Relaxed structures: P-62m Yb3Si5(10-10) on P63/mmc Ru(10-10)

2 cells of Yb3Si5(10-10) on 5 of Ru(10-10), with [0001] along [0001]; the film is strained by +1.7% and −1.5% in the plane and −0.5% along its normal. The learned potential PET-MAD placed the film on the substrate, for up to three pairs of terminations. DFT then relaxed up to 6 Å on each side of the interface, with the rest of the substrate held and the rest of the film rigid, and the same atoms of each slab alone.

The interface (50 Ru, 20 Si and 12 Yb atoms), relaxed in r2SCAN+rVV10:
82
Lattice="0 4.2669 0 -13.4958 0 0 0 0 35.84" pbc="T T F"
Ru -10.796 3.196 7.108
Ru -8.097 3.196 7.108
Ru -5.397 3.196 7.108
Ru -2.698 3.196 7.108
Ru 0.001 3.196 7.108
Ru -12.144 1.063 7.77
Ru -9.445 1.063 7.77
Ru -6.746 1.063 7.77
Ru -4.047 1.063 7.77
Ru -1.348 1.063 7.77
Ru -12.147 3.199 9.294
Ru -9.448 3.199 9.294
Ru -6.749 3.199 9.294
Ru -4.05 3.199 9.294
Ru -1.35 3.199 9.294
Ru -10.797 1.065 10.063
Ru -8.098 1.065 10.063
Ru -5.399 1.065 10.063
Ru -2.699 1.065 10.063
Ru 0 1.065 10.063
Ru -10.797 3.2 11.648
Ru -8.098 3.2 11.648
Ru -5.399 3.2 11.648
Ru -2.7 3.2 11.648
Ru -0.001 3.2 11.648
Ru -12.148 1.067 12.441
Ru -9.454 1.067 12.442
Ru -6.764 1.065 12.409
Ru -4.052 1.064 12.395
Ru -1.343 1.065 12.413
Ru -4.064 3.194 13.927
Ru -12.148 3.2 14.009
Ru -9.476 3.2 14.011
Ru -6.759 3.2 13.959
Ru -1.364 3.199 13.968
Ru -5.421 1.064 14.69
Ru -2.706 1.064 14.695
Ru -10.814 1.068 14.815
Ru -8.11 1.067 14.758
Ru -0.024 1.066 14.766
Ru -8.089 3.203 16.24
Ru -5.412 3.192 16.228
Ru -2.735 3.191 16.22
Ru -10.809 3.204 16.345
Ru -0.074 3.201 16.262
Ru -4.078 1.037 16.866
Ru -6.698 1.073 17.135
Ru -12.203 1.071 17.162
Ru -9.411 1.071 17.164
Ru -1.452 1.071 17.159
Si -12.491 3.209 18.372
Si -9.154 3.211 18.382
Si -6.566 3.219 18.362
Si -1.64 3.216 18.355
Yb -4.006 1.208 19.406
Yb -10.795 1.082 19.618
Yb -7.711 1.109 20.191
Yb -0.819 1.084 20.255
Si -5.655 3.277 20.612
Si -12.316 3.219 20.753
Si -9.644 3.231 21.771
Si -2.864 3.244 21.764
Si -7.253 3.237 22.33
Si -0.52 3.224 22.361
Yb -4.932 1.111 22.522
Yb -11.679 1.095 22.627
Si -10.393 3.227 24.138
Si -3.645 3.227 24.138
Yb -8.218 1.107 24.28
Yb -1.47 1.107 24.28
Si -12.71 3.239 24.286
Si -5.962 3.239 24.286
Si -9.431 3.241 26.282
Si -2.684 3.241 26.282
Yb -11.624 1.1 26.365
Yb -4.876 1.1 26.365
Si -7.099 3.234 26.352
Si -0.351 3.234 26.352
Yb -8.295 1.104 28.215
Yb -1.547 1.104 28.215
Si -10.399 3.236 28.345
Si -3.651 3.236 28.345

The strained slab of P-62m Yb3Si5(10-10) alone (20 Si and 12 Yb atoms), relaxed in r2SCAN+rVV10:
32
Lattice="0 4.2669 0 -13.4958 0 0 0 0 24" pbc="T T F"
Si -9.446 3.274 7.138
Si -7.093 3.273 7.051
Si -2.698 3.274 7.138
Si -0.345 3.273 7.051
Yb -11.609 1.14 7.243
Yb -4.861 1.14 7.243
Yb -8.229 1.14 9.012
Yb -1.482 1.14 9.012
Si -12.752 3.274 9.138
Si -6.004 3.274 9.138
Si -10.376 3.273 9.341
Si -3.628 3.273 9.341
Si -7.387 3.275 11.05
Si -0.639 3.275 11.05
Yb -11.732 1.139 11.092
Yb -4.984 1.139 11.092
Si -10.466 3.265 12.853
Si -3.718 3.265 12.853
Yb -8.291 1.145 12.996
Yb -1.543 1.145 12.996
Si -12.782 3.277 13.002
Si -6.034 3.277 13.002
Si -9.504 3.279 14.997
Si -2.757 3.279 14.997
Yb -11.697 1.138 15.08
Yb -4.949 1.138 15.08
Si -7.172 3.272 15.067
Si -0.424 3.272 15.067
Yb -8.368 1.142 16.93
Yb -1.62 1.142 16.93
Si -10.471 3.274 17.061
Si -3.724 3.274 17.061

The interface (50 Ru, 20 Si and 12 Yb atoms), relaxed in r2SCAN+rVV10:
82
Lattice="0 4.2669 0 -13.4958 0 0 0 0 35.84" pbc="T T F"
Ru -10.796 3.196 6.929
Ru -8.097 3.196 6.929
Ru -5.397 3.196 6.929
Ru -2.698 3.196 6.929
Ru 0.001 3.196 6.929
Ru -12.144 1.063 7.59
Ru -9.445 1.063 7.59
Ru -6.746 1.063 7.59
Ru -4.047 1.063 7.59
Ru -1.348 1.063 7.59
Ru -12.147 3.199 9.114
Ru -9.448 3.199 9.114
Ru -6.749 3.199 9.114
Ru -4.05 3.199 9.114
Ru -1.35 3.199 9.114
Ru -10.797 1.065 9.883
Ru -8.098 1.065 9.883
Ru -5.399 1.065 9.883
Ru -2.699 1.065 9.883
Ru 0 1.065 9.883
Ru -10.797 3.2 11.468
Ru -8.098 3.2 11.468
Ru -5.399 3.2 11.468
Ru -2.7 3.2 11.468
Ru -0.001 3.2 11.468
Ru -12.152 1.066 12.234
Ru -9.443 1.066 12.221
Ru -6.75 1.066 12.236
Ru -4.052 1.066 12.226
Ru -1.352 1.066 12.238
Ru -12.169 3.199 13.807
Ru -9.439 3.199 13.794
Ru -6.759 3.199 13.818
Ru -4.049 3.199 13.79
Ru -1.356 3.199 13.825
Ru -10.783 1.065 14.51
Ru -8.112 1.065 14.588
Ru -5.373 1.065 14.557
Ru -2.725 1.065 14.56
Ru -0.026 1.065 14.581
Ru -10.772 3.199 16.033
Ru -8.103 3.198 16.117
Ru -5.396 3.199 16.053
Ru -2.725 3.198 16.116
Ru -0.012 3.198 16.113
Ru -12.134 1.064 16.8
Ru -6.737 1.064 16.828
Ru -9.459 1.065 16.893
Ru -4.059 1.065 16.921
Ru -1.414 1.065 16.858
Si -0.021 1.06 18.644
Si -8.032 1.056 18.794
Yb -11.284 3.194 18.779
Yb -5.754 3.192 18.782
Yb -2.164 3.194 19.127
Si -4.187 1.058 20.335
Si -10.792 1.058 20.721
Si -6.58 1.057 20.724
Si -13.166 1.056 20.871
Yb -8.623 3.19 21.013
Yb -5.177 3.19 22.42
Si -3.034 1.056 22.529
Yb -11.992 3.189 22.575
Si -9.692 1.056 22.757
Si -7.289 1.056 23.011
Si -0.663 1.055 23.002
Si -11.192 1.055 24.527
Si -4.444 1.055 24.527
Yb -8.775 3.19 24.526
Yb -2.027 3.19 24.526
Si -7.588 1.058 26.449
Si -0.84 1.058 26.449
Si -9.922 1.063 26.517
Si -3.174 1.063 26.517
Yb -12.182 3.19 26.545
Yb -5.434 3.19 26.545
Si -13.354 1.062 28.572
Si -11.037 1.057 28.57
Si -6.606 1.062 28.572
Si -4.289 1.057 28.57
Yb -8.802 3.191 28.6
Yb -2.054 3.191 28.6

The strained slab of P-62m Yb3Si5(10-10) alone (20 Si and 12 Yb atoms), relaxed in r2SCAN+rVV10:
32
Lattice="0 4.2669 0 -13.4958 0 0 0 0 24" pbc="T T F"
Si -7.547 1.047 7.225
Si -0.799 1.047 7.225
Yb -12.255 3.18 7.362
Yb -5.507 3.18 7.362
Si -10.838 1.047 8.955
Si -4.09 1.047 8.955
Si -13.197 1.047 9.248
Si -6.449 1.047 9.248
Yb -8.622 3.18 9.155
Yb -1.874 3.18 9.155
Yb -11.943 3.18 11.002
Yb -5.195 3.18 11.002
Si -9.702 1.047 11.073
Si -2.954 1.047 11.073
Si -7.343 1.046 11.444
Si -0.595 1.046 11.444
Si -11.134 1.045 12.986
Si -4.386 1.045 12.986
Yb -8.718 3.18 12.985
Yb -1.97 3.18 12.985
Si -7.53 1.048 14.908
Si -0.782 1.048 14.908
Si -9.864 1.053 14.976
Si -3.116 1.053 14.976
Yb -12.124 3.18 15.004
Yb -5.376 3.18 15.004
Si -10.979 1.048 17.029
Si -4.231 1.048 17.029
Si -13.297 1.052 17.031
Si -6.549 1.052 17.031
Yb -8.744 3.181 17.059
Yb -1.996 3.181 17.059
